Relaxed point defects in CaAu3Ga3 (P21/m)

Each is one defect in a periodic cell, named by the atoms that it adds and removes. Nearby atoms may have rearranged, and its site needn't be the most stable one. Unless it was free, the lattice is the bulk crystal's, which may come from another functional.

One interstitial Br atom (Au30BrCa10Ga30), relaxed in r2SCAN with the lattice free:
71
Lattice="-4.1207 -4.6407 -8.6463 6.8953 -9.3147 -0.0029 -6.8297 -13.9234 -0.0096" pbc="T T T"
Au -2.292 -24.38 -8.32
Au -2.395 -19.687 -8.161
Au -2.464 -15.147 -8.153
Au -9.258 -19.678 -8.077
Au -2.489 -10.425 -7.979
Ga 1.794 -15.262 -7.902
Ga -5.059 -19.565 -7.835
Ga -5.092 -15.037 -7.796
Ga -5.108 -10.49 -7.756
Br -5.049 -24.402 -7.656
Ga -1.038 -22.041 -7.609
Ga -0.945 -17.417 -7.576
Ga -0.87 -13.027 -7.565
Ga -0.876 -7.918 -7.472
Ga -7.829 -17.386 -7.434
Ca -3.952 -22.094 -6.156
Ca -3.763 -17.408 -6.082
Ca 2.951 -12.709 -6.114
Ca -3.752 -12.762 -6.027
Ca -3.786 -8.127 -6.038
Ga -8.274 -15.1 -5.779
Ga -1.369 -19.789 -5.731
Ga -1.416 -15.116 -5.704
Ga -1.441 -10.408 -5.594
Ga -1.558 -5.747 -5.554
Au 1.243 -15.081 -5.411
Au -5.634 -19.699 -5.318
Au -5.61 -15.168 -5.301
Au -5.624 -10.43 -5.211
Au -7.271 -12.797 -5.078
Au -0.466 -17.439 -5.001
Au -0.534 -12.77 -4.953
Au -7.43 -17.406 -4.769
Au 1.084 -10.377 -4.786
Au -0.588 -8.046 -4.84
Au -3.177 -19.747 -3.884
Au -3.249 -15.03 -3.779
Au 3.701 -10.526 -3.831
Au -3.271 -10.402 -3.701
Au -3.477 -5.801 -3.694
Ga -2.261 -22.134 -3.277
Au 1.712 -17.535 -3.237
Au -5.072 -17.415 -3.183
Ga -2.285 -17.332 -3.177
Au -5.143 -12.703 -3.241
Au 1.738 -12.695 -3.172
Au 1.723 -8.085 -3.132
Ga 4.417 -12.88 -2.914
Ga -2.411 -12.699 -2.946
Ga -2.498 -8.066 -2.887
Ca -0.063 -15.03 -2.576
Ca -6.955 -15.122 -2.549
Ca -0.143 -5.787 -2.43
Ca -0.26 -19.769 -2.322
Ca -0.22 -10.427 -2.306
Ga -3.616 -18.505 -1.257
Ga 3.228 -7.033 -1.28
Ga -3.208 -14.728 -1.167
Ga 3.636 -10.825 -1.192
Ga -2.996 -10.382 -1.07
Ga -3.078 -5.856 -1.058
Ga 1.073 -17.3 -0.777
Ga -5.744 -12.823 -0.754
Ga 1.021 -12.796 -0.698
Au 5.229 -8.624 -0.716
Au -1.623 -16.92 -0.638
Ga 0.947 -8.166 -0.556
Ga 0.965 -3.385 -0.572
Au -1.637 -12.662 -0.36
Au -1.639 -8.099 -0.358
Au -1.611 -3.626 -0.387
